Relaxed surfaces of Hg5TeSe4 (P3m1)

Miller indices refer to the conventional cell with roughly a = 4.5 Å, c = 36.7 Å. A slab's termination, or an adsorbate's site, needn't be the most stable one. Unless it was free, the lattice is the bulk crystal's, which may come from another functional.

A (11-21) slab (50 Hg, 40 Se and 10 Te atoms), relaxed in r2SCAN+rVV10 with the first 37 atoms held:
100
Lattice="7.6139 0 0 3.807 36.0849 0 0 0 25.0663" pbc="T T F"
Hg 2.538 3.26 10.499
Se 2.538 5.925 10.661
Hg 7.614 6.767 10.713
Se 7.614 9.435 10.875
Hg 2.538 10.275 10.927
Se 2.538 12.944 11.089
Hg 7.614 13.782 11.141
Se 7.614 16.452 11.304
Hg 2.538 17.289 11.355
Se 2.538 19.961 11.518
Hg 7.614 20.818 11.57
Te 7.614 23.64 11.742
Hg 10.152 24.764 11.811
Se 10.152 27.408 11.972
Hg 7.614 28.276 12.025
Te 7.614 31.089 12.197
Hg 10.152 32.214 12.265
Se 10.152 34.855 12.427
Hg 7.614 35.702 12.478
Se 3.807 2.281 12.641
Hg 6.345 3.126 12.692
Se 6.345 5.791 12.855
Hg 3.807 6.633 12.906
Se 3.807 9.301 13.069
Hg 6.345 10.141 13.12
Se 6.345 12.81 13.283
Hg 3.807 13.648 13.335
Se 3.807 16.319 13.497
Hg 6.345 17.155 13.549
Se 6.345 19.828 13.712
Hg 3.807 20.684 13.764
Te 3.807 23.506 13.936
Hg 6.345 24.631 14.005
Se 6.345 27.274 14.166
Hg 3.807 28.142 14.219
Te 3.807 30.955 14.391
Hg 6.345 32.08 14.459
Te 7.448 24.204 6.855
Hg 8.526 21.805 7.286
Te 7.394 31.397 7.337
Se 2.21 19.738 7.407
Se 10.223 27.853 7.478
Hg 9.768 25.349 7.881
Se 10.232 35.092 7.919
Se 3.669 2.546 8.21
Hg 7.926 28.843 8.249
Hg 9.677 32.569 8.272
Se 6.528 6.004 8.417
Se 3.621 9.547 8.618
Hg 4.232 0.085 8.753
Se 6.532 13.066 8.83
Hg 5.897 3.555 8.995
Hg 4.354 7.129 9.115
Se 3.688 16.634 9.062
Hg 3.814 20.765 9.096
Hg 5.801 10.664 9.333
Se 6.383 20.275 9.281
Hg 6.402 24.641 9.419
Te 3.741 23.744 9.455
Hg 4.369 14.23 9.557
Hg 5.896 17.807 9.746
Se 6.351 27.436 9.809
Hg 3.801 28.331 9.777
Te 3.793 31.215 9.949
Hg 6.456 32.143 9.85
Hg 3.805 35.672 10.18
Se 6.356 34.844 10.285
Se 7.64 2.302 10.515
Se 6.346 34.734 14.622
Hg 11.351 35.475 14.728
Se 7.631 2.103 14.803
Hg 2.591 2.928 14.929
Se 2.507 5.64 15.013
Hg 7.531 6.442 15.158
Se 7.604 9.153 15.253
Hg 2.598 9.836 15.375
Se 2.449 12.57 15.381
Hg 8.004 21.012 15.398
Se 7.92 16.171 15.518
Hg 7.537 13.433 15.573
Hg 2.815 17.534 15.637
Hg 9.643 24.743 15.693
Hg 8.049 28.459 15.894
Se 2.692 20.024 16.123
Hg 9.649 32.107 16.196
Hg 8.115 35.739 16.335
Te 7.35 23.469 16.427
Se 10.231 27.172 16.384
Hg 5.914 3.142 16.489
Hg 4.248 6.634 16.708
Hg 5.878 10.222 16.927
Hg 5.934 16.397 16.945
Te 7.318 30.896 16.887
Se 10.29 34.524 16.936
Se 3.683 2.025 17.147
Hg 4.026 13.687 17.072
Se 6.469 5.518 17.375
Se 3.694 9.019 17.601
Se 6.324 12.645 17.762
Se 3.697 16.174 17.923

A (11-22) slab (50 Hg, 40 Se and 10 Te atoms), relaxed in r2SCAN+rVV10 with the first 36 atoms held:
100
Lattice="7.6139 0 0 0 36.2851 0 0 0 24.848" pbc="T T F"
Se 2.538 5.626 10.642
Te 3.807 23.51 10.61
Hg 0 6.464 10.744
Hg 6.345 24.628 10.747
Se 0 9.116 11.068
Se 6.345 27.256 11.067
Hg 2.538 9.952 11.17
Hg 3.807 28.12 11.173
Se 2.538 12.606 11.494
Te 3.807 30.918 11.514
Hg 0 13.439 11.595
Hg 6.345 32.036 11.651
Se 0 16.095 11.919
Hg 2.538 16.927 12.021
Se 6.345 34.663 11.971
Hg 3.807 35.505 12.074
Se 2.538 19.585 12.345
Se 3.807 1.869 12.397
Hg 0 20.437 12.449
Hg 6.345 2.709 12.5
Se 6.345 5.36 12.823
Te 0 23.244 12.792
Hg 3.807 6.197 12.926
Hg 2.538 24.361 12.928
Se 3.807 8.85 13.249
Se 2.538 26.99 13.249
Hg 6.345 9.685 13.351
Hg 0 27.854 13.354
Se 6.345 12.34 13.675
Te 0 30.651 13.696
Hg 3.807 13.173 13.777
Hg 2.538 31.77 13.832
Se 3.807 15.829 14.101
Hg 6.345 16.661 14.203
Se 2.538 34.397 14.153
Hg 0 35.239 14.256
Te 3.903 31.132 6.698
Hg 5.371 33.218 7.236
Se 2.219 12.512 7.346
Hg 0.913 14.559 7.517
Se 7.529 16.837 7.474
Se 6.386 35.485 7.541
Se 3.679 2.466 8.003
Se 2.623 20.292 7.969
Te 7.336 23.928 8.163
Se 6.545 5.747 8.434
Hg 2.17 17.808 8.431
Hg 4.03 36.272 8.555
Hg 0.378 21.348 8.754
Hg 5.95 3.262 8.928
Se 3.68 9.357 8.85
Se 2.618 27.557 8.871
Hg 2.581 31.658 8.999
Hg 3.832 13.401 9.079
Hg 2.012 25.059 9.107
Te 7.429 31.351 9.129
Hg 4.422 6.936 9.167
Se 6.392 12.993 9.286
Hg 5.877 10.497 9.584
Hg 0.413 28.731 9.571
Se 3.751 16.207 9.755
Hg 6.272 17.012 9.799
Hg 0.129 35.375 9.776
Se 2.621 34.561 9.864
Se 6.379 19.782 10.193
Se 0.037 1.885 10.343
Hg 2.441 2.998 10.28
Hg 3.875 20.663 10.261
Se 7.599 1.621 14.615
Se 6.362 19.372 14.561
Hg 2.612 2.22 14.717
Hg 3.749 20.053 14.657
Se 2.474 4.972 14.909
Te 3.784 22.926 15.033
Hg 7.558 5.795 15.137
Se 0.322 8.564 15.235
Se 6.018 26.611 15.183
Hg 6.441 23.777 15.258
Hg 0.497 13.234 15.373
Hg 2.839 9.868 15.502
Hg 3.573 28.042 15.49
Hg 5.845 31.686 15.541
Hg 2.025 16.778 15.83
Hg 4.34 35.278 15.913
Se 2.779 12.345 16.128
Te 3.474 30.628 16.333
Hg 5.861 2.555 16.365
Se 7.446 15.562 16.35
Hg 0.412 20.376 16.374
Se 6.529 34.061 16.389
Hg 0.378 26.797 16.632
Hg 4.044 5.978 16.662
Hg 5.968 8.69 16.697
Se 2.624 19.088 16.83
Se 3.681 1.294 16.92
Hg 2.215 24.028 16.971
Se 6.354 4.93 17.305
Te 7.466 22.77 17.645
Se 3.74 8.41 17.687
Se 2.573 26.554 17.694

A (11-23) slab (50 Hg, 40 Se and 10 Te atoms), relaxed in r2SCAN+rVV10 with the first 37 atoms held:
100
Lattice="7.6139 0 0 3.807 36.6165 0 0 0 24.9582" pbc="T T F"
Hg 10.152 24.669 10.529
Se 6.345 12.624 10.558
Hg 3.807 13.45 10.709
Se 7.614 1.852 10.821
Hg 2.538 2.685 10.973
Se 10.152 27.274 11.006
Se 3.807 16.082 11.191
Hg 7.614 28.129 11.162
Hg 6.345 16.906 11.342
Se 2.538 5.312 11.454
Hg 7.614 6.141 11.606
Te 7.614 30.902 11.67
Se 6.345 19.54 11.824
Hg 10.152 32.01 11.873
Hg 3.807 20.384 11.979
Se 7.614 8.77 12.087
Hg 2.538 9.598 12.239
Se 10.152 34.613 12.349
Te 3.807 23.165 12.488
Hg 7.614 35.448 12.502
Se 2.538 12.228 12.72
Hg 6.345 24.273 12.691
Hg 7.614 13.054 12.871
Se 3.807 1.456 12.983
Hg 6.345 2.289 13.135
Se 6.345 26.878 13.168
Hg 3.807 27.733 13.324
Se 7.614 15.686 13.353
Hg 2.538 16.51 13.504
Se 6.345 4.916 13.616
Hg 3.807 5.746 13.768
Te 3.807 30.506 13.832
Se 2.538 19.144 13.986
Hg 6.345 31.614 14.035
Hg 7.614 19.988 14.141
Se 3.807 8.374 14.249
Hg 6.345 9.202 14.401
Te 7.688 31.475 6.897
Se 2.167 5.479 7.328
Hg 0.885 7.528 7.619
Hg 9.227 33.468 7.572
Se 7.529 9.816 7.713
Se 5.963 19.868 7.743
Te 3.567 24.349 7.875
Hg 4.662 21.929 7.954
Se 10.268 35.703 7.99
Se 2.724 13.092 8.331
Se 3.657 2.276 8.613
Hg 2.219 10.589 8.716
Se 6.437 27.842 8.816
Se 7.481 16.539 8.984
Hg 5.915 25.318 8.961
Hg 7.947 36.403 9.036
Hg 3.844 6.199 9.067
Hg 8.137 14.067 9.2
Hg 6.384 31.872 9.232
Se 6.393 5.809 9.277
Te 3.625 31.517 9.33
Hg 5.886 3.282 9.414
Hg 7.64 20.591 9.491
Hg 4.193 28.867 9.622
Se 2.573 20.101 9.657
Hg 2.079 17.578 9.816
Se 3.799 8.973 9.981
Hg 6.28 9.915 10.056
Te 7.58 23.551 10.279
Se 6.387 34.724 10.262
Hg 3.967 35.79 10.292
Se 6.242 34.23 14.485
Te 7.628 22.791 14.718
Hg 11.24 34.883 14.713
Se 6.245 11.853 14.826
Se 0.291 1.032 14.961
Hg 2.682 23.602 14.984
Hg 3.677 12.599 15.07
Se 9.838 26.42 15.105
Hg 2.805 2.311 15.295
Hg 8.107 5.715 15.364
Se 4.1 15.331 15.363
Hg 7.354 27.798 15.472
Hg 6.64 16.617 15.633
Hg 9.655 31.406 15.733
Hg 4.204 20.033 15.805
Hg 2.053 9.215 16.013
Se 2.769 4.758 16.056
Hg 7.907 34.943 16.317
Hg 5.938 1.097 16.426
Se 6.525 19.044 16.423
Se 7.46 7.998 16.484
Te 7.267 30.335 16.474
Hg 7.881 12.646 16.646
Hg 4.199 26.497 16.562
Hg 6.005 23.677 16.726
Hg 2.122 15.387 16.817
Se 10.161 33.779 16.821
Se 2.544 11.52 17.169
Te 3.658 22.357 17.276
Se 3.717 0.737 17.399
Se 6.398 26.164 17.586
Se 7.504 15.038 17.764

A (11-23) slab (50 Hg, 40 Se and 10 Te atoms), relaxed in r2SCAN+rVV10 with the first 37 atoms held:
100
Lattice="7.6139 0 0 3.807 36.6165 0 0 0 24.9594" pbc="T T F"
Se 2.538 4.52 10.559
Hg 7.614 5.35 10.711
Te 7.614 30.11 10.775
Se 6.345 18.748 10.929
Hg 10.152 31.218 10.977
Hg 3.807 19.593 11.084
Se 7.614 7.978 11.192
Hg 2.538 8.806 11.343
Se 10.152 33.822 11.454
Te 3.807 22.374 11.593
Hg 7.614 34.656 11.607
Se 2.538 11.436 11.825
Hg 6.345 23.481 11.796
Hg 7.614 12.262 11.976
Se 3.807 0.665 12.087
Hg 6.345 1.497 12.24
Se 6.345 26.086 12.272
Hg 3.807 26.942 12.429
Se 7.614 14.894 12.458
Hg 2.538 15.718 12.609
Se 6.345 4.124 12.721
Hg 3.807 4.954 12.873
Te 3.807 29.714 12.937
Se 2.538 18.352 13.091
Hg 6.345 30.823 13.139
Hg 7.614 19.197 13.246
Se 3.807 7.582 13.354
Hg 6.345 8.41 13.505
Se 6.345 33.426 13.616
Te 7.614 21.978 13.755
Hg 3.807 34.26 13.769
Se 6.345 11.04 13.987
Hg 2.538 23.086 13.958
Hg 3.807 11.866 14.138
Se 7.614 0.269 14.249
Hg 2.538 1.101 14.402
Se 10.152 25.69 14.434
Te 3.877 23.023 6.837
Se 9.823 34.033 7.292
Hg 5.352 25.058 7.531
Hg 8.486 36.041 7.631
Se 3.712 1.716 7.717
Se 2.211 11.618 7.698
Hg 8.516 13.648 7.989
Se 6.401 27.276 7.969
Se 7.513 15.918 8.076
Se 6.544 4.969 8.329
Te 3.549 30.751 8.356
Hg 6.022 2.468 8.716
Se 2.604 19.339 8.747
Hg 4.053 28.15 8.933
Se 3.671 8.409 8.987
Hg 2.152 16.84 9.079
Hg 3.871 34.713 9.069
Hg 4.346 5.942 9.198
Te 7.427 23.024 9.24
Hg 2.574 23.372 9.186
Hg 5.93 31.733 9.282
Se 6.413 34.294 9.272
Hg 3.838 12.399 9.467
Hg 7.96 20.371 9.563
Se 6.392 11.97 9.654
Hg 5.884 9.45 9.804
Se 7.607 0.862 9.987
Hg 2.47 1.814 10.063
Se 10.245 26.296 10.142
Hg 7.767 27.205 10.225
Se 3.758 15.174 10.312
Hg 6.264 16.051 10.412
Se 3.913 14.531 14.567
Hg 7.538 26.445 14.592
Se 2.446 3.745 14.833
Hg 6.474 15.299 14.798
Te 7.915 29.319 15.011
Hg 7.489 4.487 15.067
Se 6.016 18.032 15.092
Se 7.921 7.225 15.355
Hg 3.471 19.376 15.358
Hg 10.5 30.663 15.431
Hg 8.171 34.144 15.351
Hg 2.855 8.497 15.648
Hg 5.86 22.954 15.637
Hg 8.096 11.861 15.714
Hg 5.846 1.101 16.02
Se 10.441 33.177 16.045
Hg 4.118 26.517 16.336
Se 2.769 10.934 16.439
Hg 2.269 15.326 16.38
Te 3.479 21.878 16.417
Se 7.478 36.441 16.441
Hg 7.999 18.068 16.544
Hg 4.083 4.538 16.652
Se 6.398 25.318 16.688
Hg 5.932 29.308 16.723
Hg 5.951 7.277 16.818
Se 7.608 14.183 16.882
Se 6.358 3.402 17.165
Se 2.617 17.713 17.487
Te 3.529 28.901 17.707
Se 3.721 6.928 17.776

A (0001) slab (10 Hg, 8 Se and 2 Te atoms), relaxed in r2SCAN+rVV10 with the first 14 atoms held:
20
Lattice="4.3959 0 0 -2.198 3.807 0 0 0 47.4506" pbc="T T F"
Hg 0 0 11.774
Te 0 0 14.593
Hg 0 2.538 15.719
Se 0 2.538 18.366
Hg 0 0 19.214
Se 0 0 21.883
Hg 0 2.538 22.729
Se 0 2.538 25.4
Hg 0 0 26.243
Se 0 0 28.916
Hg 0 2.538 29.757
Se 0 2.538 32.431
Hg 0 0 33.271
Se 0 0 35.947
Te 0 0 7.074
Hg 0 2.538 8.238
Se 0 2.538 10.943
Hg 0 2.538 36.633
Se 0 2.538 39.529
Hg 0 0 39.67
